Relaxed surfaces of IrInSb (F-43m)

Miller indices refer to the conventional cell with roughly a = 6.4 Å. A slab's termination, or an adsorbate's site, needn't be the most stable one. Unless it was free, the lattice is the bulk crystal's, which may come from another functional.

A (111) slab (3 In, 3 Ir and 3 Sb atoms), relaxed in RPBE with the first 5 atoms held:
9
Lattice="4.5812 0 0 -2.2906 3.9674 0 0 0 23.6913" pbc="T T F"
In 0 0 5.864
Ir 0 2.645 6.899
Sb 2.291 1.322 7.766
In 0 2.645 9.661
Ir 2.291 1.322 10.596
Sb 0 0 11.553
In 2.291 1.322 13.42
Ir 0 0 14.308
Sb 0 2.645 15.179

A (111) slab with C added as an adsorbate (1 C, 9 In, 9 Ir and 9 Sb atoms), relaxed in RPBE with the first 15 atoms held:
28
Lattice="0 7.9348 0 -6.8718 3.9674 0 0 0 23.6913" pbc="T T F"
Sb -4.581 2.645 6.025
Sb 0 2.645 6.025
Sb -2.291 6.612 6.025
Ir 0 0 6.901
Ir -2.291 3.967 6.901
Ir -4.581 7.935 6.901
In -2.291 1.322 7.779
In -4.581 5.29 7.779
In 0 5.29 7.779
Sb 0 0 9.661
Sb -2.291 3.967 9.661
Sb -4.581 7.935 9.661
Ir -2.291 1.322 10.596
Ir -4.581 5.29 10.596
Ir 0 5.29 10.596
In -2.25 6.636 11.432
In -0.043 2.641 11.579
In -4.606 10.545 11.579
Sb -4.493 5.341 13.241
Sb -0.138 5.278 13.439
Sb -2.37 9.143 13.439
Ir -2.424 6.535 14.236
Ir -4.993 2.928 14.479
Ir -6.833 6.114 14.479
C -6.048 4.443 14.864
In -2.37 3.802 15.321
In -4.764 7.948 15.321
In -0.913 7.408 16.378

A (111) slab with C added as an adsorbate (1 C, 9 In, 9 Ir and 9 Sb atoms), relaxed in RPBE with the first 15 atoms held:
28
Lattice="0 7.9348 0 -6.8718 3.9674 0 0 0 23.6913" pbc="T T F"
Sb -4.581 2.645 6.025
Sb 0 2.645 6.025
Sb -2.291 6.612 6.025
Ir 0 0 6.901
Ir -2.291 3.967 6.901
Ir -4.581 7.935 6.901
In -2.291 1.322 7.779
In -4.581 5.29 7.779
In 0 5.29 7.779
Sb 0 0 9.661
Sb -2.291 3.967 9.661
Sb -4.581 7.935 9.661
Ir -2.291 1.322 10.596
Ir -4.581 5.29 10.596
Ir 0 5.29 10.596
In -0.004 2.64 11.49
In -4.579 2.651 11.49
In -2.3 6.618 11.547
Sb -2.312 1.46 13.348
Sb -4.711 5.239 13.348
Sb -6.684 9.149 13.36
Ir -2.92 6.976 14.292
Ir -0.002 2.617 14.356
Ir -4.558 2.661 14.356
C -1.389 6.092 14.734
In -2.277 3.84 15.496
In -6.755 4.02 15.496
In -5 8.176 15.814

A (111) slab with C added as an adsorbate (1 C, 9 In, 9 Ir and 9 Sb atoms), relaxed in RPBE with the first 15 atoms held:
28
Lattice="0 7.9348 0 -6.8718 3.9674 0 0 0 23.6913" pbc="T T F"
Sb -4.581 2.645 6.025
Sb 0 2.645 6.025
Sb -2.291 6.612 6.025
Ir 0 0 6.901
Ir -2.291 3.967 6.901
Ir -4.581 7.935 6.901
In -2.291 1.322 7.779
In -4.581 5.29 7.779
In 0 5.29 7.779
Sb 0 0 9.661
Sb -2.291 3.967 9.661
Sb -4.581 7.935 9.661
Ir -2.291 1.322 10.596
Ir -4.581 5.29 10.596
Ir 0 5.29 10.596
In 0 2.645 11.353
In -4.581 2.645 11.562
In -2.291 6.612 11.562
Sb -2.271 1.334 13.401
Sb -4.601 5.301 13.401
Sb 0 5.267 13.401
Ir -4.581 2.645 14.375
Ir 0 2.645 14.383
Ir -2.291 6.612 14.375
In -2.543 4.113 15.483
In 0 7.643 15.483
In -4.329 8.08 15.483
C 0 2.645 16.124

A (111) slab (9 In, 9 Ir and 9 Sb atoms), relaxed in RPBE with the first 15 atoms held:
27
Lattice="0 7.9348 0 -6.8718 3.9674 0 0 0 23.6913" pbc="T T F"
Sb -4.581 2.645 6.025
Sb 0 2.645 6.025
Sb -2.291 6.612 6.025
Ir 0 0 6.901
Ir -2.291 3.967 6.901
Ir -4.581 7.935 6.901
In -2.291 1.322 7.779
In -4.581 5.29 7.779
In 0 5.29 7.779
Sb 0 0 9.661
Sb -2.291 3.967 9.661
Sb -4.581 7.935 9.661
Ir -2.291 1.322 10.596
Ir -4.581 5.29 10.596
Ir 0 5.29 10.596
In -0.001 2.645 11.511
In -2.292 6.611 11.51
In -4.581 10.579 11.511
Sb -4.587 5.287 13.414
Sb -0.005 5.286 13.415
Sb -2.296 9.255 13.415
Ir -0.008 2.64 14.283
Ir -2.293 6.611 14.281
Ir -4.589 10.575 14.283
In -2.299 3.967 15.302
In -4.585 7.928 15.302
In -0.003 7.933 15.303

A (111) slab with CH3 added as an adsorbate (1 C, 3 H, 9 In, 9 Ir and 9 Sb atoms), relaxed in RPBE with the first 15 atoms held:
31
Lattice="0 7.9348 0 -6.8718 3.9674 0 0 0 23.6913" pbc="T T F"
Sb -4.581 2.645 6.025
Sb 0 2.645 6.025
Sb -2.291 6.612 6.025
Ir 0 0 6.901
Ir -2.291 3.967 6.901
Ir -4.581 7.935 6.901
In -2.291 1.322 7.779
In -4.581 5.29 7.779
In 0 5.29 7.779
Sb 0 0 9.661
Sb -2.291 3.967 9.661
Sb -4.581 7.935 9.661
Ir -2.291 1.322 10.596
Ir -4.581 5.29 10.596
Ir 0 5.29 10.596
In -4.576 2.642 11.471
In 0 2.65 11.471
In -2.296 6.609 11.471
Sb -4.612 5.269 13.431
Sb 0 5.321 13.43
Sb -2.26 9.236 13.431
Ir 0 2.617 14.216
Ir -2.272 6.62 14.215
Ir -4.6 10.587 14.215
In -2.29 3.964 15.219
In -4.582 7.931 15.219
In 0 7.926 15.432
C 0 7.924 17.656
H -5.972 4.474 18.01
H 0 6.884 18.005
H -0.899 8.441 18.01

A (111) slab with CH3 added as an adsorbate (1 C, 3 H, 9 In, 9 Ir and 9 Sb atoms), relaxed in RPBE with the first 15 atoms held:
31
Lattice="0 7.9348 0 -6.8718 3.9674 0 0 0 23.6913" pbc="T T F"
In 0 0 5.864
In -2.291 3.967 5.864
In -4.581 7.935 5.864
Ir -4.581 2.645 6.899
Ir 0 2.645 6.899
Ir -2.291 6.612 6.899
Sb -2.291 1.322 7.766
Sb -4.581 5.29 7.766
Sb 0 5.29 7.766
In -4.581 2.645 9.661
In 0 2.645 9.661
In -2.291 6.612 9.661
Ir -2.291 1.322 10.596
Ir -4.581 5.29 10.596
Ir 0 5.29 10.596
Sb 0 0.011 11.505
Sb -2.281 3.962 11.505
Sb -4.591 7.929 11.505
In -4.562 5.279 13.413
In 0 5.313 13.413
In -2.31 9.246 13.413
Ir 0 -0.001 14.263
Ir -2.292 3.968 14.261
Ir -4.58 7.935 14.263
Sb 0 2.645 15.14
Sb -4.581 2.645 15.171
Sb -2.291 6.613 15.171
C -0.007 2.649 17.348
H -0.91 2.129 17.686
H -0.008 3.691 17.686
H -5.977 6.096 17.692
